Relaxed crystal structures

CuInSe2 (I-42d), no spin, relaxed in r2SCAN:
{"group": "I-42d", "cell": {"a": 5.804, "c": 11.67}, "sites": [["Cu", "4a", 0, 0, 0], ["In", "4b", 0, 0, 0.5], ["Se", "8d", 0.2203, 0.25, 0.125]]}

CuAlTe2 (I-42d), relaxed in PBEsol:
{"group": "I-42d", "cell": {"a": 5.994, "c": 11.949}, "sites": [["Cu", "4a", 0, 0, 0], ["Al", "4b", 0, 0, 0.5], ["Te", "8d", 0.2376, 0.25, 0.125]]}

CuAlTe2 (I-42d), relaxed in r2SCANh:
{"group": "I-42d", "cell": {"a": 6.048, "c": 11.97}, "sites": [["Cu", "4a", 0, 0, 0], ["Al", "4b", 0, 0, 0.5], ["Te", "8d", 0.244, 0.25, 0.125]]}

InAlN2 (P1), no spin, relaxed in r2SCAN:
{"group": "P1", "cell": {"a": 9.953, "b": 9.977, "c": 10.721, "alpha": 89.94, "beta": 89.99, "gamma": 120.01}, "sites": [["In", "1a", 0.1111, 0.2222, 0], ["In", "1a", 0.1056, 0.5703, 0.0174], ["Al", "1a", 0.1144, 0.8939, 0.0099], ["Al", "1a", 0.4412, 0.2191, 0.0045], ["In", "1a", 0.4471, 0.5643, 0.0143], ["Al", "1a", 0.4391, 0.8958, 0.0168], ["In", "1a", 0.7728, 0.2334, 0.0039], ["Al", "1a", 0.7813, 0.5645, 0.0091], ["Al", "1a", 0.7729, 0.891, 0.011], ["In", "1a", 0.2216, 0.1093, 0.2611], ["In", "1a", 0.2168, 0.4559, 0.2684], ["Al", "1a", 0.2208, 0.7835, 0.2663], ["In", "1a", 0.5536, 0.1114, 0.2563], ["In", "1a", 0.5652, 0.4516, 0.2596], ["Al", "1a", 0.5493, 0.7871, 0.2589], ["In", "1a", 0.882, 0.1154, 0.2594], ["Al", "1a", 0.8925, 0.4618, 0.2674], ["In", "1a", 0.8906, 0.7817, 0.2583], ["In", "1a", 0.1098, 0.2265, 0.529], ["Al", "1a", 0.1059, 0.5675, 0.5142], ["Al", "1a", 0.1084, 0.8889, 0.5188], ["In", "1a", 0.442, 0.2233, 0.5225], ["In", "1a", 0.4448, 0.5696, 0.5122], ["Al", "1a", 0.4384, 0.8954, 0.5086], ["In", "1a", 0.7763, 0.2369, 0.5217], ["Al", "1a", 0.7922, 0.5703, 0.5182], ["In", "1a", 0.7748, 0.8885, 0.5172], ["Al", "1a", 0.217, 0.1094, 0.77], ["Al", "1a", 0.2112, 0.4465, 0.7632], ["In", "1a", 0.2198, 0.7844, 0.7575], ["Al", "1a", 0.55, 0.1123, 0.7693], ["In", "1a", 0.5616, 0.4505, 0.765], ["In", "1a", 0.5555, 0.792, 0.7675], ["Al", "1a", 0.8868, 0.114, 0.7724], ["Al", "1a", 0.8896, 0.4537, 0.7611], ["Al", "1a", 0.8951, 0.789, 0.7676], ["N", "1a", 0.1128, 0.23, 0.1977], ["N", "1a", 0.1005, 0.5759, 0.2173], ["N", "1a", 0.1218, 0.8826, 0.1874], ["N", "1a", 0.4437, 0.2275, 0.1804], ["N", "1a", 0.4532, 0.579, 0.2145], ["N", "1a", 0.428, 0.8726, 0.1965], ["N", "1a", 0.7912, 0.258, 0.2054], ["N", "1a", 0.7928, 0.555, 0.1855], ["N", "1a", 0.7553, 0.8826, 0.1904], ["N", "1a", 0.2086, 0.0944, 0.4601], ["N", "1a", 0.2062, 0.4587, 0.4658], ["N", "1a", 0.2201, 0.7857, 0.4564], ["N", "1a", 0.5454, 0.0998, 0.4533], ["N", "1a", 0.5808, 0.4626, 0.4643], ["N", "1a", 0.5454, 0.7993, 0.4385], ["N", "1a", 0.8859, 0.118, 0.4564], ["N", "1a", 0.8975, 0.4726, 0.4493], ["N", "1a", 0.9006, 0.776, 0.4602], ["N", "1a", 0.1084, 0.225, 0.7314], ["N", "1a", 0.097, 0.5418, 0.6954], ["N", "1a", 0.1002, 0.9048, 0.6989], ["N", "1a", 0.4315, 0.2067, 0.7214], ["N", "1a", 0.4231, 0.5524, 0.7126], ["N", "1a", 0.4541, 0.9164, 0.6863], ["N", "1a", 0.7745, 0.2285, 0.7271], ["N", "1a", 0.8019, 0.5771, 0.6981], ["N", "1a", 0.7967, 0.9032, 0.7172], ["N", "1a", 0.229, 0.1015, 0.9471], ["N", "1a", 0.2182, 0.4565, 0.9387], ["N", "1a", 0.2327, 0.8037, 0.9565], ["N", "1a", 0.5334, 0.1014, 0.9489], ["N", "1a", 0.5658, 0.4395, 0.9653], ["N", "1a", 0.5606, 0.8053, 0.9654], ["N", "1a", 0.8729, 0.0948, 0.9474], ["N", "1a", 0.8809, 0.4669, 0.935], ["N", "1a", 0.8884, 0.7841, 0.9531]]}
